Relaxed structures from a DFT study of Mn on Ga's site at the As core of the 90° Shockley partial in GaAs (F-43m)

They can include metastable forms and reference structures, such as a clean host or a free molecule. Learned potentials proposed many of the starting structures, and made any amorphous part.

The defect in the dipole's cell (As288Ga287Mn, net moment 4 μB), relaxed in r2SCAN:
576
Lattice="19.6274 -19.6999 0.0151 21.968 19.6999 -0.0305 0 0 16.0337" pbc="T T T"
Ga 22.724 -15.993 0.009
As 15.675 -13.537 0.016
As 22.623 -13.537 0.006
Ga 17.989 -12.714 0.011
As 17.968 -10.251 0.008
As 10.977 -10.237 0.013
Ga 20.285 -9.435 0.005
As 20.321 -6.975 0.006
As 27.201 -6.988 0.001
Ga 22.637 -6.153 0.002
Ga 29.506 -6.196 0.02
Ga 8.599 -6.12 0.015
Ga 15.701 -6.14 0
As 8.506 -3.66 0.016
As 22.757 -3.693 0
As 29.565 -3.741 0.014
Ga 3.813 -2.869 0.011
Ga 18.186 -2.868 0.001
Ga 25.076 -2.864 -0.007
As 18.523 -0.423 0.001
Ga 1.111 0.419 0.013
As 35.488 2.807 -0.009
As 21.136 2.872 -0.005
As 14.354 3.002 -0.006
Ga 23.468 3.708 -0.007
Ga 16.64 3.753 -0.001
As 30.615 6.096 0.036
As 16.71 6.187 0.006
As 23.583 6.162 -0.003
Ga 19.005 6.993 -0.002
Ga 25.917 6.971 0.002
Ga 32.959 6.974 0.028
As 12.134 9.414 -0.011
As 19.025 9.439 0.003
As 25.951 9.434 -0.002
Ga 14.431 10.21 0.028
Ga 21.324 10.264 -0.007
Ga 28.28 10.254 0.011
As 21.284 12.719 -0.011
As 28.25 12.722 -0.007
Ga 16.689 13.471 -0.009
Ga 23.587 13.541 -0.014
As 23.476 15.997 -0.024
Ga 18.853 16.797 -0.025
As 3.458 -0.416 0.068
Ga 7.902 0.413 0.063
Ga 30.566 3.6 0.108
As 14.404 12.647 0.07
Ga 31.877 -3 0.219
Ga 13.891 0.619 0.258
As 32.434 -0.617 0.733
Ga 11.633 0.615 1.316
As 34.739 -0.592 1.737
Ga 12.177 -6.055 1.944
As 12.237 -3.569 1.856
As 28.756 -0.496 1.948
Ga 24.318 0.426 1.932
As 10.968 2.935 1.899
Ga 8.702 7.015 1.948
As 16.981 -16.814 2.006
Ga 19.28 -15.988 2.012
As 19.167 -13.534 2.01
As 26.045 -13.503 1.989
Ga 14.442 -12.734 2.015
Ga 21.469 -12.715 2.008
As 21.437 -10.26 2.006
As 28.306 -10.255 1.991
As 14.475 -10.25 2.008
Ga 30.616 -9.503 2.003
Ga 9.821 -9.39 2.029
Ga 16.801 -9.427 2.013
Ga 23.736 -9.434 2.007
As 30.607 -7.077 2.009
As 16.842 -6.959 2.018
As 23.763 -6.983 2.005
As 9.828 -6.896 2.016
Ga 19.176 -6.15 2.012
Ga 26.067 -6.179 2.001
As 5.026 -3.673 2.024
As 19.302 -3.69 2.017
As 26.154 -3.725 1.998
Ga 35.105 -3.008 2.006
Ga 21.638 -2.858 2.002
Ga 28.456 -2.944 2.012
Ga 14.677 -2.815 1.98
As 21.962 -0.41 1.984
Ga 17.489 0.42 2.028
Ga 39.274 0.438 1.964
As 4.241 2.874 1.998
As 17.712 2.874 2.004
As 24.626 2.872 1.987
Mn 34.085 3.536 1.976
Ga 20.018 3.702 2.003
Ga 27.001 3.666 1.998
Ga 6.491 3.759 1.961
Ga 13.212 3.825 1.974
As 27.091 6.136 2
As 34.105 6.087 1.994
As 13.27 6.241 2.004
As 20.128 6.156 2.003
Ga 29.447 6.933 2.041
Ga 15.576 6.988 2.011
Ga 22.439 6.986 2.002
As 15.582 9.422 2.027
As 22.475 9.444 2
As 29.467 9.426 2.014
Ga 17.873 10.243 2.008
Ga 24.792 10.267 2
As 17.833 12.689 2.006
As 24.764 12.729 1.994
Ga 20.12 13.524 1.995
Ga 27.082 13.563 1.999
As 20.008 15.975 1.981
Ga 22.287 16.816 1.977
As 21.966 19.273 1.979
Ga 32.892 -6.292 2.116
Ga 7.345 -2.8 2.061
As 15.192 -0.4 2.063
Ga 4.644 0.427 2.06
As 31.637 2.726 2.148
As 32.857 -3.864 2.241
As 7.03 -0.344 2.2
Ga 30.982 0.394 2.441
As 11.754 -0.363 3.649
Ga 11.18 -2.758 3.915
As 38.089 -0.433 3.912
Ga 27.631 0.403 3.907
Ga 35.717 0.45 3.901
Ga 9.859 3.809 3.929
As 9.846 6.237 3.945
As 20.443 -16.823 4.014
Ga 22.73 -15.991 4.017
As 15.673 -13.547 4.005
As 22.617 -13.542 4.012
Ga 17.988 -12.722 4.011
Ga 24.906 -12.719 4.007
As 17.97 -10.26 4.011
As 24.864 -10.274 4.008
As 10.978 -10.248 4.033
Ga 27.158 -9.477 3.999
Ga 13.304 -9.388 4.002
Ga 20.286 -9.442 4.011
As 20.324 -6.983 4.01
As 27.156 -7.045 4.006
As 13.324 -6.896 3.984
Ga 29.466 -6.332 4.012
Ga 22.636 -6.155 4.008
Ga 15.679 -6.11 4.02
Ga 8.673 -6.009 4.027
As 29.456 -3.92 4.001
As 36.237 -3.763 4.026
As 22.753 -3.699 4.004
As 15.775 -3.642 4.03
As 8.697 -3.498 4.029
Ga 3.787 -2.881 4.016
Ga 25.068 -2.877 4
Ga 18.156 -2.85 4.018
As 3.45 -0.425 4.015
As 25.332 -0.425 3.975
Ga 1.128 0.424 3.991
Ga 20.863 0.423 4.02
As 28.116 2.827 4.038
As 14.287 2.878 3.96
As 21.148 2.873 4.004
As 35.441 2.866 3.987
As 7.577 2.997 3.987
Ga 16.583 3.691 4.003
Ga 23.481 3.703 3.996
Ga 37.75 3.687 3.991
As 16.682 6.143 4.013
As 23.596 6.164 4.001
Ga 12.137 7.022 4.005
Ga 18.984 6.964 4.006
Ga 25.931 6.982 4.001
Ga 32.961 6.958 3.98
As 12.129 9.448 4.011
As 19.013 9.416 4.007
As 25.973 9.454 4
Ga 14.44 10.199 4.039
Ga 21.312 10.25 4.005
Ga 28.307 10.293 4.008
As 21.275 12.705 3.999
As 28.308 12.78 3.998
Ga 16.689 13.489 4.017
Ga 23.577 13.53 3.995
As 23.459 15.985 3.984
Ga 18.854 16.82 3.979
As 18.511 -0.405 4.071
Ga 14.054 0.41 4.053
Ga 30.537 3.595 4.121
As 30.608 6.09 4.069
As 14.423 12.627 4.079
Ga 31.665 -3.037 4.244
Ga 8.061 0.609 4.274
As 31.142 -0.638 4.765
Ga 10.314 0.608 5.339
As 28.843 -0.626 5.763
As 34.776 -0.485 5.922
Ga 39.257 0.423 5.924
As 10.943 2.929 5.91
As 16.983 -16.822 6.018
Ga 19.284 -15.994 6.022
As 19.162 -13.539 6.018
As 26.044 -13.501 6.024
Ga 14.506 -12.711 6.009
Ga 21.466 -12.721 6.019
As 21.43 -10.266 6.018
As 28.308 -10.257 6.004
As 14.483 -10.238 6.003
Ga 30.61 -9.48 6.032
Ga 9.819 -9.392 6.032
Ga 16.812 -9.427 6.013
Ga 23.73 -9.443 6.011
As 30.603 -7.053 6.04
As 16.851 -6.965 6.01
As 23.753 -6.994 6.014
As 9.827 -6.899 6.031
Ga 19.183 -6.153 6.013
Ga 26.057 -6.203 6.012
Ga 12.174 -6.057 6.008
As 26.123 -3.758 6.012
As 5.003 -3.702 6.013
As 19.31 -3.697 6.01
As 12.226 -3.566 6.005
Ga 28.422 -3.029 5.987
Ga 21.646 -2.865 6.011
Ga 35.078 -2.943 6.015
Ga 7.311 -2.821 6.013
As 21.973 -0.418 6.018
Ga 4.477 0.424 6.046
Ga 24.294 0.437 6
As 4.237 2.882 6.008
As 17.693 2.868 6.013
As 24.603 2.881 6.014
Ga 13.233 3.723 5.972
Ga 20.012 3.69 6.006
Ga 26.958 3.696 6.01
Ga 34.274 3.672 6.014
Ga 6.5 3.761 6.017
As 20.124 6.148 6.01
As 34.155 6.144 5.998
As 13.257 6.169 5.993
As 27.079 6.157 6.015
Ga 8.707 7.007 5.966
Ga 15.556 6.964 6.019
Ga 22.437 6.975 6.005
Ga 29.431 6.962 6.039
As 15.575 9.404 6.039
As 22.472 9.434 6.006
As 29.46 9.444 6.022
Ga 17.871 10.224 6.011
Ga 24.789 10.254 6.004
As 17.84 12.669 6.008
As 24.755 12.714 5.998
Ga 20.119 13.529 6.001
Ga 27.071 13.541 5.996
As 20.009 15.985 5.987
Ga 22.291 16.825 5.987
As 21.983 19.283 5.963
Ga 32.899 -6.288 6.093
Ga 14.637 -2.786 6.057
As 6.766 -0.406 6.095
Ga 17.324 0.424 6.07
As 31.919 2.83 6.138
As 32.865 -3.857 6.171
As 14.928 -0.334 6.197
Ga 32.549 0.449 6.448
As 10.194 -0.391 7.654
Ga 10.821 -2.784 7.915
As 25.5 -0.421 7.939
Ga 27.898 0.419 7.897
Ga 35.928 0.39 7.876
Ga 9.874 3.778 7.928
As 20.445 -16.824 8.026
Ga 22.731 -15.992 8.027
As 15.68 -13.535 8.022
As 22.625 -13.536 8.022
Ga 17.999 -12.713 8.025
Ga 24.905 -12.676 8.017
As 10.982 -10.258 8.036
As 17.967 -10.251 8.023
As 24.878 -10.234 8.017
Ga 13.314 -9.423 8.012
Ga 20.285 -9.435 8.022
Ga 27.182 -9.435 8.007
As 20.322 -6.975 8.023
As 27.201 -6.988 8.017
As 13.352 -6.946 7.991
Ga 22.638 -6.152 8.02
Ga 29.505 -6.198 8.037
Ga 8.598 -6.12 8.035
Ga 15.7 -6.144 8.017
As 36.228 -3.795 8.002
As 8.506 -3.66 8.034
As 15.825 -3.685 8.014
As 22.76 -3.692 8.018
As 29.562 -3.742 8.03
Ga 3.814 -2.87 8.028
Ga 18.185 -2.87 8.019
Ga 25.08 -2.862 8.011
As 18.522 -0.424 8.019
As 38.229 -0.437 7.96
Ga 1.113 0.419 8.031
Ga 20.845 0.424 8.004
As 35.45 2.824 8.022
As 7.63 2.886 7.998
As 21.134 2.872 8.016
As 28.187 2.856 7.981
As 14.353 3.002 8.01
Ga 23.465 3.708 8.015
Ga 37.762 3.705 7.999
Ga 16.639 3.754 8.016
As 30.607 6.1 8.045
As 9.841 6.209 7.965
As 16.71 6.188 8.023
As 23.583 6.162 8.015
Ga 32.949 6.947 8.005
Ga 12.139 6.984 7.995
Ga 19.005 6.993 8.015
Ga 25.917 6.973 8.019
As 12.134 9.413 8.006
As 19.025 9.439 8.019
As 25.95 9.435 8.015
Ga 14.431 10.209 8.044
Ga 21.323 10.264 8.01
Ga 28.278 10.254 8.026
As 21.283 12.719 8.006
As 28.25 12.722 8.01
Ga 16.69 13.466 8.006
Ga 23.587 13.541 8.003
As 23.477 15.997 7.992
Ga 18.85 16.8 7.993
As 3.46 -0.417 8.086
Ga 7.903 0.413 8.079
Ga 30.601 3.612 8.092
As 14.404 12.646 8.086
Ga 31.874 -3.011 8.232
Ga 13.891 0.619 8.275
As 32.431 -0.623 8.736
Ga 11.633 0.616 9.333
As 34.724 -0.618 9.754
As 12.236 -3.572 9.873
Ga 24.323 0.427 9.949
As 10.968 2.935 9.915
As 16.991 -16.817 10.023
Ga 19.293 -15.985 10.028
As 19.171 -13.533 10.027
As 26.046 -13.502 10.006
Ga 14.474 -12.753 10.031
Ga 21.474 -12.713 10.025
As 14.466 -10.266 10.025
As 21.438 -10.258 10.023
As 28.307 -10.255 10.008
Ga 30.616 -9.504 10.02
Ga 9.822 -9.4 10.046
Ga 16.799 -9.438 10.03
Ga 23.739 -9.431 10.024
As 30.606 -7.079 10.026
As 16.838 -6.967 10.035
As 23.768 -6.98 10.022
As 9.829 -6.903 10.033
Ga 19.174 -6.154 10.029
Ga 26.072 -6.172 10.019
Ga 12.177 -6.059 9.962
As 5.027 -3.674 10.04
As 19.302 -3.693 10.034
As 26.165 -3.716 10.015
Ga 35.105 -3.035 10.022
Ga 21.639 -2.858 10.019
Ga 28.47 -2.93 10.031
Ga 14.675 -2.817 9.997
As 28.789 -0.474 9.966
As 21.966 -0.41 10.001
Ga 17.487 0.42 10.045
Ga 39.275 0.431 9.983
As 4.247 2.874 10.014
As 17.709 2.873 10.021
As 24.636 2.873 10.004
Ga 34.165 3.569 10.02
Ga 20.014 3.702 10.02
Ga 27.016 3.666 10.015
Ga 6.496 3.76 9.977
Ga 13.211 3.824 9.99
As 27.092 6.136 10.017
As 34.103 6.071 10.011
As 13.27 6.241 10.021
As 20.128 6.156 10.02
Ga 8.703 7.015 9.965
Ga 15.576 6.987 10.028
Ga 22.438 6.987 10.019
As 15.582 9.422 10.043
As 22.474 9.445 10.017
As 29.466 9.425 10.031
Ga 17.873 10.242 10.024
Ga 24.79 10.268 10.017
As 17.834 12.687 10.022
As 24.763 12.73 10.011
Ga 20.119 13.524 10.011
Ga 27.082 13.563 10.016
As 20.007 15.977 9.998
Ga 22.287 16.815 9.994
As 21.967 19.272 9.996
Ga 32.891 -6.298 10.133
Ga 7.345 -2.799 10.078
As 15.191 -0.402 10.079
Ga 4.647 0.428 10.077
Ga 29.445 6.935 10.058
As 7.032 -0.344 10.216
As 31.711 2.771 10.156
As 32.852 -3.869 10.258
Ga 31.038 0.397 10.472
As 11.752 -0.363 11.666
Ga 11.179 -2.758 11.931
As 38.08 -0.431 11.928
Ga 27.645 0.407 11.921
Ga 35.691 0.415 11.892
Ga 9.86 3.809 11.946
As 20.454 -16.823 12.027
Ga 22.738 -15.989 12.032
As 15.677 -13.547 12.033
As 22.619 -13.541 12.03
Ga 17.997 -12.722 12.031
Ga 24.908 -12.717 12.024
As 10.983 -10.268 12.044
As 17.97 -10.261 12.03
As 24.865 -10.272 12.025
Ga 27.16 -9.475 12.016
Ga 13.305 -9.396 12.024
Ga 20.287 -9.442 12.028
As 20.325 -6.983 12.027
As 27.158 -7.042 12.023
As 13.323 -6.903 12
Ga 29.467 -6.33 12.029
Ga 22.638 -6.154 12.024
Ga 15.678 -6.114 12.037
Ga 8.673 -6.009 12.041
As 29.459 -3.917 12.02
As 36.238 -3.77 12.045
As 22.757 -3.698 12.02
As 15.773 -3.645 12.046
As 8.696 -3.499 12.044
Ga 3.788 -2.882 12.033
Ga 18.155 -2.851 12.034
Ga 25.072 -2.875 12.016
As 3.453 -0.426 12.031
As 25.343 -0.422 11.99
Ga 1.132 0.423 12.007
Ga 20.862 0.423 12.035
As 28.152 2.828 12.043
As 14.285 2.878 11.977
As 21.147 2.873 12.018
As 35.422 2.855 12.001
As 7.578 2.997 12.005
Ga 16.581 3.691 12.02
Ga 23.481 3.703 12.009
Ga 37.761 3.693 11.991
As 16.682 6.143 12.03
As 9.847 6.237 11.962
As 23.597 6.164 12.016
Ga 32.951 6.932 12.036
Ga 12.138 7.022 12.023
Ga 18.983 6.965 12.023
Ga 25.932 6.984 12.019
As 12.129 9.447 12.028
As 19.013 9.416 12.024
As 25.972 9.454 12.017
Ga 21.312 10.25 12.021
Ga 28.305 10.292 12.027
As 21.275 12.705 12.015
As 28.308 12.779 12.014
Ga 16.691 13.482 12.034
Ga 23.577 13.53 12.012
As 23.459 15.985 12
Ga 18.852 16.819 11.994
As 18.51 -0.406 12.087
Ga 14.053 0.409 12.069
As 30.602 6.093 12.093
Ga 14.44 10.198 12.056
As 14.423 12.625 12.097
Ga 30.588 3.604 12.165
Ga 31.669 -3.037 12.264
Ga 8.061 0.61 12.291
As 31.154 -0.634 12.794
Ga 10.315 0.608 13.357
As 28.847 -0.622 13.781
As 34.773 -0.493 13.932
Ga 39.257 0.421 13.942
As 10.943 2.929 13.928
As 16.989 -16.824 14.02
Ga 19.288 -15.994 14.026
As 19.162 -13.539 14.039
As 26.044 -13.501 14.042
Ga 14.506 -12.711 14.043
Ga 21.466 -12.721 14.036
As 21.431 -10.265 14.035
As 28.308 -10.257 14.02
As 14.484 -10.238 14.025
Ga 30.61 -9.48 14.048
Ga 9.818 -9.392 14.043
Ga 16.812 -9.427 14.033
Ga 23.731 -9.442 14.028
As 16.852 -6.965 14.027
As 23.754 -6.993 14.03
As 9.827 -6.9 14.041
Ga 19.184 -6.153 14.03
Ga 26.058 -6.202 14.029
Ga 12.174 -6.057 14.023
As 26.125 -3.756 14.029
As 5.003 -3.702 14.029
As 19.31 -3.696 14.025
As 12.226 -3.566 14.02
Ga 28.425 -3.026 14.006
Ga 21.646 -2.865 14.026
Ga 35.078 -2.947 14.031
Ga 7.311 -2.821 14.029
As 21.973 -0.417 14.032
Ga 24.294 0.437 14.011
As 4.237 2.882 14.026
As 17.693 2.868 14.028
As 24.607 2.881 14.021
Ga 13.233 3.722 13.99
Ga 20.012 3.69 14.021
Ga 26.965 3.695 14.013
Ga 6.5 3.761 14.035
As 20.123 6.149 14.026
As 34.156 6.144 14.041
As 13.257 6.168 14.011
As 27.081 6.156 14.03
Ga 8.707 7.007 13.983
Ga 15.556 6.964 14.036
Ga 22.437 6.975 14.021
As 22.472 9.434 14.023
As 29.46 9.443 14.039
Ga 17.871 10.224 14.029
Ga 24.789 10.253 14.021
As 17.84 12.669 14.027
As 24.755 12.714 14.014
Ga 20.12 13.528 14.017
Ga 27.071 13.541 14.012
As 20.009 15.984 14.002
Ga 22.291 16.824 14.003
As 21.984 19.282 13.976
As 30.603 -7.053 14.057
Ga 32.898 -6.288 14.111
Ga 14.637 -2.786 14.073
As 6.767 -0.406 14.112
Ga 4.478 0.424 14.063
Ga 17.323 0.424 14.086
Ga 34.28 3.673 14.07
Ga 29.433 6.961 14.076
As 15.575 9.404 14.057
As 32.864 -3.858 14.193
As 14.928 -0.334 14.212
As 31.923 2.834 14.187
Ga 32.555 0.451 14.487
As 10.194 -0.391 15.672
Ga 10.821 -2.784 15.932
Ga 27.883 0.417 15.915
Ga 35.946 0.404 15.864
Ga 9.873 3.778 15.946
As 20.437 -16.824 16.04
Ga 24.903 -12.677 16.034
As 24.878 -10.234 16.034
Ga 13.313 -9.415 16.033
Ga 27.181 -9.435 16.024
As 13.354 -6.939 16.006
As 36.228 -3.791 16.022
As 15.826 -3.682 16.03
As 25.49 -0.423 15.953
As 38.235 -0.446 15.975
Ga 20.846 0.424 16.018
As 7.629 2.886 16.016
As 28.161 2.855 15.991
Ga 37.759 3.696 15.995
As 9.84 6.209 15.982
Ga 12.139 6.985 16.012
